Relaxed crystal structures

Ni2HfGa (Fm-3m), relaxed in PBE:
{"group": "Fm-3m", "cell": {"a": 6.088}, "sites": [["Ni", "8c", 0.25, 0.25, 0.25], ["Hf", "4a", 0, 0, 0], ["Ga", "4b", 0.5, 0.5, 0.5]]}

LiNi2Al (Fm-3m), relaxed in PBE:
{"group": "Fm-3m", "cell": {"a": 5.689}, "sites": [["Ni", "8c", 0.25, 0.25, 0.25], ["Li", "4a", 0, 0, 0], ["Al", "4b", 0.5, 0.5, 0.5]]}

Ni2AlSi (Fm-3m), relaxed in PBE:
{"group": "Fm-3m", "cell": {"a": 5.693}, "sites": [["Ni", "8c", 0.25, 0.25, 0.25], ["Al", "4a", 0, 0, 0], ["Si", "4b", 0.5, 0.5, 0.5]]}
